Relaxed structures: amorphous Si50B22K20P8 oxide

A learned potential made each cell by melting and quenching, and DFT then relaxed it at 0 K.

A cell of the glass, with its volume free (B8K7O61P3Si19), relaxed in r2SCAN+rVV10:
98
Lattice="11.4188 0 0 0 11.4188 0 0 0 11.4188" pbc="T T T"
B 7.622 8.423 0.108
O 5.885 2.66 0.154
O 3.464 0.137 0.337
O 1.442 3.198 0.452
K 10.508 9.86 0.496
Si 0.23 4.19 0.941
B 8.893 6.519 0.995
O 8.447 7.815 0.99
O 5.952 11.094 1
O 9.066 0.796 1.125
Si 10.439 1.52 1.114
O 0.221 7.654 1.058
O 10.434 3.166 1.346
Si 4.424 11.147 1.589
O 9.635 6.113 2.069
O 0.107 0.927 2.216
K 7.196 2.13 2.2
O 0.601 5.17 2.182
Si 11.22 6.637 2.164
O 3.983 9.741 2.211
O 4.323 0.901 2.722
O 11.234 9.92 3.225
O 2.136 8.685 3.295
Si 11.32 0.085 3.569
O 11.333 7.255 3.686
Si 3.701 9.086 3.76
Si 0.661 8.684 3.896
O 5.501 9.032 3.901
B 4.549 1.156 4.038
O 9.997 0.607 4.316
O 6.955 6.989 4.336
O 1.177 0.392 4.534
O 5.838 1.122 4.503
O 3.474 10.398 4.737
K 9.123 5.722 4.76
P 6.477 8.288 4.822
O 3.521 1.499 4.919
O 3.619 7.802 4.941
K 0.627 3.306 4.979
O 7.675 9.258 5.193
Si 2.586 0.192 5.269
O 0.591 9.024 5.492
O 8.096 1.675 5.684
Si 9.593 0.955 5.866
Si 6.587 1.186 5.943
O 5.783 8.22 6.256
Si 4.168 7.95 6.426
O 10.918 5.313 6.49
Si 7.851 10.077 6.624
O 9.222 10.917 6.578
O 10.594 1.837 6.655
O 6.614 11.153 6.701
O 1.891 4.63 6.847
O 2.414 0.069 6.884
O 5.857 2.316 6.855
O 1.273 7.036 7.043
Si 0.388 8.39 6.955
O 6.947 4.397 7.118
O 8.158 6.438 7.195
P 0.766 5.518 7.251
O 10.266 8.084 7.313
O 3.522 9.123 7.305
O 4.159 6.601 7.374
B 7.14 5.646 7.618
B 6.481 3.225 7.685
K 3.301 2.916 7.831
O 7.936 9.021 7.87
Si 2.467 10.193 7.884
Si 8.873 7.682 8
O 1.012 9.47 8.007
O 6.286 6.164 8.591
O 0.552 5.586 8.816
P 4.741 6.319 8.791
K 9.373 2.078 9.012
O 6.638 2.969 8.998
O 9.725 4.866 9.384
O 2.924 10.636 9.355
O 0.21 3.308 9.497
O 4.049 5.215 9.451
O 9.014 7.183 9.54
O 4.661 1.258 9.582
O 4.638 7.698 9.56
B 11.178 4.69 9.679
O 2.17 1.59 9.894
B 9.151 5.882 10.079
Si 3.357 0.531 10.2
O 7.068 0.647 10.155
Si 6.031 1.979 10.201
B 5.592 8.463 10.242
O 5.568 9.815 10.158
Si 0.934 2.343 10.567
K 2.018 6.87 10.793
O 6.499 7.798 11.024
Si 6.664 10.76 10.999
O 11.243 1.262 11.086
O 11.387 5.131 11.069
O 7.907 9.734 11.224
O 8.686 5.684 11.354

A cell of the glass, with its volume free (B9K8O63P3Si19), relaxed in r2SCAN+rVV10:
102
Lattice="11.4768 0 0 0 11.4768 0 0 0 11.4768" pbc="T T T"
Si 7.845 10.669 0.006
K 11.398 11.31 0.015
O 3.663 6.46 0.268
O 3.708 10.693 0.337
O 6.319 10.404 0.41
O 11.251 4.297 0.504
O 9.473 2.365 0.711
K 6.427 5.199 0.883
Si 4.965 10.194 1.272
O 8.828 10.575 1.316
Si 9.942 3.808 1.386
O 4.633 8.629 1.505
O 8.817 4.862 1.564
Si 3.808 7.256 1.685
K 2.013 2.364 1.863
K 9.161 7.37 1.961
O 2.31 7.463 2.273
B 8.779 11.388 2.447
O 0.428 0.028 2.559
O 7.76 0.81 2.578
O 1.965 4.96 2.576
O 5.115 10.975 2.644
O 4.702 6.371 2.71
O 10.657 3.264 2.783
O 11.467 6.635 2.783
P 1.421 6.297 2.952
B 11.05 10.873 3.31
O 9.675 11.209 3.433
O 3.709 1.507 3.707
B 7.428 1.493 3.732
O 6.882 7.511 3.684
B 11.364 2.972 3.801
Si 4.858 0.477 3.939
Si 5.355 6.995 4.064
O 8.271 2.455 4.229
O 11.398 9.832 4.215
O 6.279 1.196 4.369
O 1.864 6.551 4.472
O 4.558 8.335 4.575
O 0.703 2.603 4.652
O 9.17 8.371 4.688
K 1.848 0.228 4.898
K 3.345 3.962 4.967
O 7.267 4.546 5.111
Si 7.644 7.985 5.076
O 5.368 5.912 5.222
O 4.619 10.895 5.201
Si 10.534 9.004 5.297
P 8.154 3.388 5.522
O 6.814 9.346 5.54
O 9.64 3.916 5.557
Si 5.159 9.425 5.627
Si 1.034 6.624 5.85
O 0.023 7.883 5.945
B 6.574 5.61 6.017
O 0.238 5.253 6.069
O 7.493 6.782 6.1
O 10.026 10.012 6.496
O 7.828 2.662 6.759
Si 10.552 4.438 6.813
K 7.533 0.218 7.012
O 2.2 6.647 6.968
O 4.494 3.516 7.153
O 4.731 9.092 7.154
O 1.009 10.891 7.219
O 6.316 5.148 7.303
Si 10.846 10.867 7.588
O 11.159 3.239 7.68
B 5.478 4.14 7.734
O 10.161 0.811 7.77
O 9.701 5.437 7.755
B 2.3 7.264 8.16
O 1.849 8.552 8.257
Si 5.361 9.591 8.597
Si 1.297 9.996 8.576
Si 10.805 2.046 8.737
O 5.663 11.118 8.658
K 3.903 1.675 8.809
O 6.69 8.6 8.835
O 11.166 10.009 8.983
O 5.826 3.742 9.107
Si 9.165 5.789 9.224
O 8.758 7.391 9.242
O 2.758 6.603 9.257
O 9.466 2.55 9.544
O 0.501 1.524 9.621
O 7.865 4.96 9.632
B 6.984 3.913 9.749
O 2.255 10.698 9.673
O 4.356 9.053 9.777
P 7.63 8.164 9.976
O 10.397 5.704 10.261
O 8.35 9.492 10.456
Si 3.175 9.731 10.616
O 8.187 0.574 10.751
Si 8.604 2.144 10.84
O 7.246 3.022 10.803
Si 2.392 6.893 10.807
B 11.385 5.352 11.137
O 7.054 7.452 11.131
O 2.2 8.509 11.098
O 1.056 6.103 11.172

A cell of the glass, with its volume free (B8K7O61P3Si19), relaxed in r2SCAN+rVV10:
98
Lattice="11.846 0 0 0 11.846 0 0 0 11.846" pbc="T T T"
O 5.198 7.72 0.037
Si 3.198 4 0.118
O 1.036 1.744 0.243
O 9.373 9.918 0.211
O 7.982 1.894 0.928
O 10.655 1.823 1.059
O 0.494 4.729 1.172
O 9.041 5.712 1.388
O 7.272 10.318 1.532
P 0.254 1.536 1.591
O 7.169 7.222 1.555
K 11.065 7.22 1.584
P 8.765 10.192 1.647
O 2.899 4.141 1.687
Si 9.204 1.381 1.765
B 8.017 6.178 2.018
O 9.351 11.617 2.033
O 0.456 0.212 2.194
O 0.677 2.682 2.53
Si 1.451 4.191 2.534
K 5.437 9.018 2.617
O 9.373 9.223 2.608
K 6.586 3.13 2.728
O 9.328 2.051 3.234
O 7.52 5.61 3.231
O 0.938 5.62 3.374
O 2.261 3.826 4.075
K 11.025 10.729 4.055
O 5.351 6.65 4.378
Si 6.843 6.004 4.612
Si 1.74 5.194 4.747
Si 9.342 1.943 4.85
O 3.848 8.763 4.943
O 7.695 2.173 5.159
O 2.881 6.278 5.157
O 10.023 3.383 5.351
Si 4.164 7.184 5.351
O 7.65 7.15 5.444
O 9.907 0.655 5.53
O 6.725 4.596 5.45
B 2.992 9.491 5.728
O 3.136 10.839 5.928
O 0.81 5.052 6.059
Si 7.2 3.236 6.252
O 1.95 8.808 6.326
O 9.456 5.736 6.589
Si 9.773 4.158 6.743
Si 8.286 6.803 6.904
O 4.698 7.289 6.883
B 2.393 11.521 6.883
O 2.566 0.991 7.09
O 6.028 2.586 7.151
O 8.383 3.535 7.337
O 4.722 4.773 7.462
Si 0.654 4.566 7.583
O 11.623 8.987 7.606
O 1.46 10.846 7.643
O 8.905 8.067 7.693
P 1.214 9.269 7.667
O 10.991 3.981 7.786
O 7.006 6.237 7.76
K 9.387 11.136 7.755
O 1.658 3.345 7.876
Si 5.381 6.212 7.87
Si 5.168 3.41 8.231
Si 2.461 2.047 8.321
O 0.891 5.816 8.572
O 3.966 2.477 8.696
B 9.745 8.034 8.813
O 2.095 8.687 8.757
O 10.381 6.86 9.135
O 5.034 6.358 9.438
O 5.973 3.889 9.577
O 1.878 1.359 9.664
O 9.744 9.095 9.653
Si 11.84 6.497 9.751
O 7.844 10.918 10.01
B 1.902 8.497 10.277
Si 5.591 5.218 10.464
O 0.709 7.727 10.485
Si 8.553 9.675 10.631
O 3.081 7.794 10.767
O 1.812 9.846 10.844
O 11.553 5.361 10.902
O 7.6 8.354 10.919
O 1.921 4.524 11.099
Si 2.334 1.335 11.218
O 6.898 5.828 11.184
K 9.183 4.004 11.371
B 4.085 8.379 11.433
B 2.874 10.429 11.416
K 6.224 0.246 11.571
O 3.476 2.441 11.553
O 4.537 4.809 11.601
O 2.981 11.78 11.642
B 0.717 4.853 11.707
Si 6.781 7.346 11.837
O 4.007 9.724 11.811

A cell of the glass, with its volume free (B9K8O63P3Si19), relaxed in r2SCAN+rVV10:
102
Lattice="11.5374 0 0 0 11.5374 0 0 0 11.5374" pbc="T T T"
O 9.474 4.37 0.02
K 1.536 8.416 0.007
O 7.24 2.92 0.161
Si 3.949 4.245 0.742
O 7.015 8.273 0.67
O 0.431 1.974 0.769
B 7.197 6.807 0.799
Si 5.947 2.271 0.932
O 2.629 3.319 0.897
Si 8.574 3.414 0.965
O 5.901 6.175 1.014
Si 5.758 9.225 0.991
O 9.392 2.058 1.259
O 3.458 5.697 1.347
O 4.415 8.305 1.286
K 9.434 9.022 1.527
O 5.138 3.52 1.582
Si 4.615 6.762 1.768
Si 10.829 1.662 1.855
O 6.515 1.223 2.006
O 8.033 6.504 1.986
O 10.856 0.059 2.085
O 0.374 9.502 2.276
O 6.083 10.163 2.257
O 8.134 4.135 2.356
B 0.295 10.812 2.643
B 7.738 5.4 2.731
K 1.377 4.645 2.94
O 0.815 7.172 2.978
Si 6.502 11.51 3.033
O 11.071 2.563 3.176
O 4.711 6.758 3.378
B 0.69 8.591 3.385
O 1.139 11.333 3.593
O 3.482 3.217 3.739
O 7.922 11.297 3.772
O 7.002 5.476 3.927
B 11.27 7.008 3.876
O 5.398 0.309 4.17
O 10.972 8.313 4.207
O 1.768 9.112 4.196
O 10.71 5.852 4.267
B 1.928 10.45 4.328
Si 5.604 6.053 4.505
Si 10.679 2.461 4.77
O 9.631 1.288 4.976
P 4.037 3.468 5.068
O 4.743 4.854 5.217
O 2.792 10.981 5.234
Si 8.501 0.155 5.288
O 10.075 3.843 5.361
O 0.584 2.173 5.498
B 10.849 5.1 5.508
Si 5.646 0.963 5.627
O 5.162 2.525 5.594
O 0.753 4.788 5.701
O 5.874 7.095 5.711
O 4.791 9.204 5.715
O 7.219 1.013 5.984
O 2.954 3.395 6.18
B 4.925 7.959 6.25
O 9.017 10.546 6.2
Si 1.307 3.392 6.279
Si 3.838 10.39 6.32
K 7.694 4.877 6.635
K 11.281 9.296 6.587
O 4.776 0.127 6.701
O 10.289 5.846 6.67
O 4.154 7.508 7.285
O 1.626 7.712 7.32
O 3.046 9.758 7.583
O 0.997 3.189 7.849
P 2.847 8.202 7.986
Si 10.517 6.087 8.232
O 5.663 4.557 8.399
K 8.582 9.928 8.628
O 2.914 4.748 8.738
O 10.33 7.658 8.673
O 0.381 5.558 8.83
O 5.868 9.445 8.889
K 7.282 2.426 8.98
Si 1.375 4.313 8.956
O 4.213 2.432 9.054
Si 4.364 4.08 9.13
O 9.285 5.327 9.086
O 3.034 8.057 9.455
O 4.334 11.383 9.528
K 5.496 6.977 9.667
O 6.844 0.06 9.789
P 5.71 10.621 9.783
B 10.424 8.001 10.068
Si 3.977 1.29 10.166
O 1.095 3.619 10.387
O 10.561 9.211 10.506
O 2.44 1.32 10.699
Si 9.187 5.72 10.693
O 4.412 4.417 10.754
O 10.32 6.864 10.951
O 7.738 6.299 11.074
O 5.408 10.157 11.274
O 4.957 1.552 11.428
Si 1.638 2.53 11.433

A cell of the glass, with its volume free (B8K7O61P3Si19), relaxed in r2SCAN+rVV10:
98
Lattice="11.3993 0 0 0 11.3993 0 0 0 11.3993" pbc="T T T"
Si 4.779 5.905 0.251
Si 9.206 6.91 0.422
O 0.033 1.07 0.465
O 9.965 8.323 0.693
O 1.076 4.846 0.779
O 5.266 7.398 0.762
O 4.385 10.7 0.772
O 6.916 11.33 0.809
Si 0.968 11.219 0.965
O 10.024 5.67 1.083
O 4.079 1.885 1.229
O 7.807 6.967 1.204
O 4.999 4.909 1.505
Si 3.767 0.409 1.848
K 2.702 8.187 1.797
O 0.142 10.104 1.755
Si 0.011 5.404 1.861
Si 6.477 7.552 1.869
O 2.163 0.228 1.985
Si 10.142 9.325 1.952
O 8.984 10.431 2.023
Si 7.395 10.557 2.151
O 6.657 9.111 2.251
O 0.532 6.782 2.544
O 11.149 4.351 3.111
Si 4.866 5.488 3.065
O 6.1 6.629 3.14
O 4.397 0.155 3.3
O 10.16 8.531 3.349
O 7.007 0.072 3.41
O 3.504 6.163 3.402
Si 11.272 7.463 3.918
O 5.466 4.257 4.009
Si 5.682 0.411 4.267
B 4.938 3.051 4.344
O 3.571 2.912 4.363
O 10.203 6.242 4.423
P 10.484 4.708 4.507
O 5.759 1.99 4.66
O 9.305 3.914 4.845
B 2.655 2.171 5.038
O 0.857 8.04 4.957
O 1.378 2.688 5.102
K 7.47 6.013 5.388
K 3.485 7.871 5.415
O 2.945 0.977 5.631
O 0.212 4.675 5.603
O 5.616 10.888 5.586
O 6.304 8.458 5.779
B 1.216 3.786 5.885
O 8.058 10.355 5.921
P 6.698 9.83 6.212
K 10.378 9.348 6.532
B 2.254 0.343 6.628
K 7.921 1.717 6.812
O 2.319 10.417 6.78
O 2.065 3.982 6.93
O 10.501 0.502 7.153
O 1.517 1.171 7.517
O 8.243 6.204 7.749
O 6.355 9.952 7.745
O 1.76 6.392 7.886
O 3.739 8.402 7.918
P 0.044 1.24 7.988
O 11.096 2.777 8.081
Si 2.671 9.491 8.133
Si 2.44 4.959 8.161
O 4.047 4.966 8.288
O 10.658 7.154 8.346
K 6.019 7.487 8.549
O 6.316 3.459 8.64
O 1.185 8.89 8.58
Si 9.4 6.17 8.774
Si 0.793 7.342 8.792
B 6.793 10.616 8.909
O 7.632 0.194 9.027
O 10.106 4.685 9.079
B 10.626 3.481 9.208
O 3.061 10.7 9.184
Si 5.154 4.245 9.296
O 0.085 0.784 9.501
O 1.792 4.474 9.61
O 6.078 9.997 10.036
B 2.464 11.25 10.24
O 5.609 5.478 10.332
O 8.955 6.683 10.271
O 10.633 2.801 10.431
O 4.183 3.409 10.374
O 0.933 6.836 10.36
O 5.319 1.071 10.502
O 2.675 1.195 10.548
K 7.729 2.315 10.506
B 11.203 1.565 10.623
Si 1.753 5.52 10.869
Si 4.05 1.956 10.98
O 1.653 10.511 11.074
Si 5.691 11.039 11.183
O 3.207 6.087 11.287

A cell of the glass, with its volume free (B8K9O62P3Si19), relaxed in r2SCAN+rVV10:
101
Lattice="11.3419 0 0 0 11.3419 0 0 0 11.3419" pbc="T T T"
O 9.074 0.666 0.044
O 4.218 2.815 0.183
K 11.101 3.033 0.462
B 7.467 6.246 0.522
Si 9.207 10.475 0.541
O 3.763 5.187 0.611
O 7.698 9.784 0.57
O 7.625 2.794 0.701
B 2.846 9.233 0.704
O 6.598 7.362 0.954
B 4.301 3.823 1.195
O 1.197 5.169 1.151
O 2.512 7.932 1.209
P 2.592 5.102 1.64
Si 7.123 3.952 1.722
O 7.846 5.422 1.676
Si 7.117 8.7 1.672
O 2.689 10.281 1.679
O 5.513 3.966 1.894
K 10.463 6.74 1.9
O 9.692 10.555 2.096
O 3.1 3.731 2.202
B 2.853 7.554 2.469
O 5.941 9.281 2.61
O 8.395 8.365 2.675
O 9.939 2.677 2.751
O 2.858 6.194 2.774
O 7.59 3.495 3.243
Si 3.111 10.078 3.241
Si 8.969 9.774 3.339
O 3.228 8.434 3.438
O 4.444 10.906 3.604
P 9.1 3.368 3.771
O 9.599 4.899 3.832
O 7.643 10.567 3.825
K 6.179 6.568 3.855
Si 5.982 10.32 4.043
O 1.973 10.565 4.342
O 10.098 9.618 4.444
K 2.929 2.166 4.623
O 10.299 7.249 4.619
K 10.698 0.901 4.736
O 8.959 2.825 5.148
Si 9.769 5.847 5.161
O 5.614 9.081 5.161
O 6.061 0.293 5.25
B 10.503 8.512 5.336
O 0.674 2.881 5.479
O 0.587 8.644 5.643
K 6.323 3.07 5.755
O 8.261 6.012 5.808
Si 1.692 9.758 5.766
O 3.119 9.157 6.226
O 10.678 5.168 6.27
Si 4.693 9.148 6.503
Si 0.205 3.81 6.638
O 9.696 8.577 6.554
O 3.854 3.379 6.669
Si 6.431 11.284 6.766
O 7.76 10.39 6.905
O 1.312 10.858 6.942
O 6.143 5.653 7.08
Si 7.759 5.683 7.309
O 10.241 11.107 7.343
Si 9.169 9.813 7.418
O 5.183 10.419 7.403
O 1.417 4.501 7.475
O 4.975 7.911 7.479
O 6.543 1.246 7.729
Si 2.97 4.171 7.687
O 10.601 3.114 7.808
O 8.165 4.197 7.818
O 3.538 5.742 7.865
Si 4.983 6.383 7.948
P 0.269 11.006 8.127
O 8.226 6.718 8.469
Si 9.466 3.758 8.708
O 0.192 9.653 8.894
O 0.615 0.812 8.973
B 6.06 1.359 9.008
O 9.069 9.479 8.997
O 4.741 1.631 9.245
O 2.957 3.545 9.252
O 5.498 4.101 9.528
O 9.963 5.084 9.544
O 5.464 6.479 9.508
K 1.823 7.26 9.564
Si 9.316 6.585 9.711
O 10.513 7.662 9.665
B 10.303 9.109 9.689
O 9.024 2.697 9.837
Si 4.326 3.06 9.928
K 5.843 9.142 9.95
O 6.877 1.156 10.079
B 5.883 5.303 10.082
K 2.575 0.51 10.61
Si 8.119 1.842 10.85
O 3.234 9.402 10.818
O 10.294 9.643 11.041
O 6.756 5.258 11.068
O 8.622 6.771 11.155
